Relaxed crystal structures

V3MoO6 (R3), relaxed in r2SCANh:
{"group": "R3", "cell": {"a": 5.05, "c": 14.1}, "sites": [["V", "3a", 0, 0, 0], ["V", "3a", 0, 0, 0.1967], ["V", "3a", 0, 0, 0.5021], ["Mo", "3a", 0, 0, 0.6936], ["O", "9b", 0.0021, 0.6829, 0.5969], ["O", "9b", 0.0084, 0.3075, 0.0993]]}
